Relaxed surfaces of GaSnO2 (R-3m)

Miller indices refer to the conventional cell with roughly a = 3.1 Å, c = 19.9 Å. A slab's termination, or an adsorbate's site, needn't be the most stable one. Unless it was free, the lattice is the bulk crystal's, which may come from another functional.

A (01-18) slab with Sn2 beyond the crystal's formula (Ga12O24Sn14), relaxed in r2SCAN:
50
Lattice="3.0464 0 0 0 19.292 0 0 0 26.9144" pbc="T T F"
Sn 0 7.486 6.916
Sn 1.523 5.232 8.6
O 0 8.557 8.749
Sn 1.523 15.042 8.875
O 0 0.876 9.017
O 0 17.641 9.031
Ga 1.523 9.906 9.218
O 0 11.047 9.169
Ga 1.523 18.952 9.173
Sn 0 2.671 10.235
O 1.523 6.452 10.361
Sn 0 12.777 10.616
Ga 0 7.791 10.675
O 1.523 15.919 10.787
O 1.523 9.05 10.913
Ga 0 17.261 10.958
O 1.523 18.541 11.079
O 0 4.486 12.216
Ga 1.523 5.724 12.336
Sn 1.523 1.035 12.51
O 0 7.086 12.489
O 0 14.099 12.614
Sn 1.523 10.86 12.695
Ga 1.523 15.366 12.774
O 0 16.703 12.825
O 1.523 2.663 14.089
Ga 0 4 14.141
Sn 0 8.506 14.22
O 1.523 5.266 14.3
O 1.523 12.28 14.426
Sn 0 18.331 14.404
Ga 0 13.642 14.578
O 1.523 14.88 14.699
O 0 0.825 15.835
Ga 1.523 2.105 15.956
O 0 10.316 16.001
O 0 3.447 16.128
Ga 1.523 11.575 16.239
Sn 1.523 6.589 16.298
O 0 12.914 16.553
Sn 1.523 16.695 16.679
Ga 0 0.414 17.741
O 1.523 8.318 17.745
Ga 0 9.46 17.696
O 1.523 1.724 17.884
O 1.523 18.489 17.898
Sn 0 4.323 18.039
O 1.523 10.808 18.165
Sn 0 14.134 18.314
Sn 1.523 11.879 19.998

A (01-18) slab with Sn2 beyond the crystal's formula (Ga12O24Sn14), relaxed in r2SCAN:
50
Lattice="3.0464 0 0 0 19.292 0 0 0 25.3584" pbc="T T F"
Sn 1.523 5.627 6.973
Sn 1.523 14.968 7.13
O 0 8.372 7.26
O 0 10.883 7.364
Ga 1.523 9.645 7.469
Sn 0 12.59 8.647
Sn 0 3.303 8.725
O 1.523 6.516 8.881
O 1.523 15.944 9.008
Ga 0 7.866 9.143
O 1.523 18.466 9.231
O 1.523 9.131 9.368
Ga 0 17.325 9.362
O 0 4.5 10.486
Sn 1.523 0.981 10.598
Ga 1.523 5.839 10.767
Sn 1.523 10.852 10.916
O 0 14.061 10.918
O 0 7.125 10.956
Ga 1.523 15.292 11.028
O 0 16.652 11.136
O 1.523 2.582 12.361
Ga 0 3.858 12.506
O 1.523 5.178 12.587
Sn 0 8.721 12.679
Sn 0 18.367 12.679
O 1.523 12.264 12.772
Ga 0 13.583 12.852
O 1.523 14.86 12.997
O 0 0.79 14.222
Ga 1.523 2.149 14.331
O 0 3.381 14.441
Sn 1.523 6.589 14.442
O 0 10.317 14.402
Ga 1.523 11.602 14.591
Sn 1.523 16.461 14.76
O 0 12.941 14.873
Ga 0 0.116 15.996
O 1.523 8.31 15.991
O 1.523 18.267 16.128
Ga 0 9.575 16.216
O 1.523 1.497 16.351
O 1.523 10.925 16.477
Sn 0 14.139 16.633
Sn 0 4.852 16.711
Ga 1.523 7.796 17.889
O 0 6.559 17.994
O 0 9.07 18.098
Sn 1.523 2.473 18.228
Sn 1.523 11.815 18.386
